Relaxed point defects in La2Pt (Pnma)

Each is one defect in a periodic cell, named by the atoms that it adds and removes. Nearby atoms may have rearranged, and its site needn't be the most stable one. Unless it was free, the lattice is the bulk crystal's, which may come from another functional.

One interstitial H atom (HLa8Pt4), relaxed in r2SCAN with the lattice free:
13
Lattice="-0.0001 -5.0295 0 -7.3641 0.0002 -0.6385 -0.809 0 -9.6275" pbc="T T T"
Pt -6.391 -1.308 -9.374
La -3.469 -1.308 -9.122
La -0.862 -3.822 -7.945
La -4.354 -3.822 -6.55
La -6.863 -1.308 -6.364
Pt -2.51 -1.308 -6.38
Pt -5.588 -3.822 -3.988
La -1.201 -3.822 -3.888
La -3.697 -1.308 -3.801
H -1.095 -1.308 -3.729
La -7.193 -1.308 -2.259
La -4.6 -3.822 -1.206
Pt -1.632 -3.822 -0.852
